Relaxed structures from a DFT study of interstitial H in amorphous In-Ga oxide (In:Ga = 3:1)

They can include metastable forms and reference structures, such as a clean host or a free molecule. Learned potentials proposed many of the starting structures, and made any amorphous part.

A periodic cell (Ga18HIn54O108, charge -1), relaxed in HSE06:
181
Lattice="13.2832 0 0 0 13.2832 0 0 0 13.2832" pbc="T T T"
In 10.934 2.174 0.039
O 13.125 0.579 0.089
In 0.719 2.579 0.101
O 13.27 11.352 0.08
O 7.968 12.398 0.156
O 5.042 2.256 0.321
O 4.05 4.755 0.256
O 12.814 5.385 0.263
O 5.783 7.472 0.368
O 10.536 11.706 0.374
In 12.13 7.368 0.778
O 5.152 12.64 0.962
In 9.383 5.543 1.229
Ga 9.383 12.864 1.264
In 3.616 1.127 1.447
Ga 11.222 10.235 1.43
O 2.147 12.907 1.442
O 12.331 2.946 1.537
O 3.09 8.74 1.457
In 6.544 3.421 1.605
Ga 8.325 8.957 1.633
O 10.422 1.018 1.663
O 7.38 1.531 1.726
O 6.746 9.809 1.826
In 2.903 10.949 1.873
O 1.995 2.947 1.979
In 5.121 8.445 2.112
In 0.157 12.542 2.062
In 3.271 4.681 2.24
O 8.64 7.257 2.208
In 12.891 4.801 2.415
O 1.441 5.75 2.42
O 11.162 6.044 2.389
O 12.096 8.745 2.367
O 9.691 9.8 2.53
In 6.365 11.72 2.461
O 8.037 4.618 2.563
O 1.152 10.804 2.804
O 11.777 11.483 2.786
O 4.969 3.657 2.9
O 3.992 6.556 2.95
O 8.621 12.427 2.931
In 2.13 7.654 2.992
O 4.577 10.643 2.953
In 11.608 1.936 3.313
O 3.384 1.105 3.477
O 13.251 0.687 3.637
In 7.932 1.05 3.729
In 10.618 7.89 3.671
In 7.504 6.215 3.792
O 6.194 7.871 3.891
In 1.665 2.339 4.043
O 6.155 13.117 3.965
In 13.142 9.929 4.061
In 10.077 11.335 4.086
O 9.771 2.115 4.204
O 12.934 3.51 4.178
O 0.628 7.986 4.291
O 3.576 8.656 4.4
Ga 4.489 0.221 4.603
Ga 4.535 7.029 4.715
Ga 4.415 10.259 4.822
O 7.083 2.552 4.918
O 8.798 7.789 4.878
O 11.264 9.626 4.91
In 5.128 3.504 4.983
O 5.633 5.58 5.067
O 6.264 10.389 5.065
O 3.005 3.776 5.154
O 11.422 6.8 5.282
Ga 7.316 8.861 5.275
O 3.751 11.97 5.293
In 8.949 3.48 5.506
O 8.234 5.365 5.535
O 8.738 10.424 5.52
O 0.451 11.263 5.603
O 10.991 12.417 5.706
In 13.089 13.265 5.788
O 1.501 1.384 5.918
O 4.639 1.548 5.914
O 8.236 0.249 6.001
In 0.031 7.088 6.069
O 11.876 1.702 6.231
O 3.301 6.77 6.202
In 12.454 3.676 6.35
In 7.301 11.711 6.352
In 9.739 6.611 6.511
O 0.64 5.133 6.626
O 10.534 4.521 6.656
O 6.476 7.915 6.693
O 4.206 9.76 6.739
In 10.425 10.09 6.748
In 10.13 0.695 6.882
Ga 3.037 1.712 6.884
O 1.18 8.724 6.902
In 6.763 1.622 6.969
In 2.747 4.916 7.001
In 6.496 5.787 7.015
Ga 2.96 8.391 7.041
O 6.054 3.695 7.075
Ga 0.617 10.503 7.252
O 8.904 2.451 7.39
In 3.908 11.845 7.368
O 5.876 12.836 7.353
O 10.162 8.281 7.765
O 13.212 12.642 7.911
O 3.078 3.128 8.034
O 3.2 0.37 8.134
O 8.361 5.899 8.091
O 12.608 6.914 8.109
O 12.268 10.029 8.084
O 7.39 10.415 8.072
O 2.068 11.069 8.232
O 9.882 11.506 8.181
In 5.693 9.215 8.26
O 4.728 5.528 8.412
O 12.291 3.828 8.647
In 9.782 4.045 8.599
O 3.508 8.331 8.832
Ga 11.709 8.326 8.798
O 10.839 0.663 9.014
O 6.246 1.734 9.006
Ga 13.272 5.441 8.979
O 1.875 5.273 9.142
In 11.661 11.952 9.106
In 5.485 3.651 9.169
O 4.757 11.126 9.212
In 1.494 13.14 9.161
Ga 8.509 11.05 9.348
In 5.815 13.058 9.534
H 6.15 8.229 9.623
O 7.889 12.714 9.841
O 0.797 1.709 9.895
Ga 8.21 6.134 9.926
In 3.766 6.572 9.95
In 12.026 2.183 10.019
In 2.139 3.304 9.963
In 2.961 10.216 9.963
O 7.284 4.496 10.098
O 9.938 5.459 10.229
O 9.863 2.823 10.302
In 9.165 0.862 10.511
O 11.587 8.588 10.559
O 4.093 3.383 10.736
O 12.916 5.751 10.754
O 2.31 12.246 10.786
O 8.105 7.616 10.932
O 9.287 10.498 10.903
O 1.433 9.357 10.965
O 12.366 11.67 10.968
O 5.492 6.429 11.175
O 4.265 9.349 11.514
O 5.331 13.16 11.52
In 8.164 3.68 11.749
In 6.219 8.382 11.689
In 9.883 8.409 11.729
In 11.297 5.043 11.836
O 2.834 6.792 11.761
In 12.941 9.722 11.835
O 6.595 10.441 11.826
O 10.746 0.606 11.9
O 12.272 3.056 11.932
O 7.883 1.69 11.966
O 1.806 3.889 12.084
In 1.078 5.923 12.232
In 4.818 11.357 12.324
Ga 8.265 10.9 12.404
Ga 3.684 3.159 12.526
Ga 11.877 12.521 12.571
In 2.581 8.702 12.651
In 1.66 12.68 12.653
O 2.575 1.552 12.866
Ga 5.442 5.795 12.894
O 10.366 6.653 12.934
In 6.48 0.701 13.129
O 9.786 3.956 13.107
O 0.627 7.923 13.104
O 11.386 9.197 13.149
O 2.944 10.937 13.099
O 6.931 4.662 13.2
O 8.612 9.25 13.164
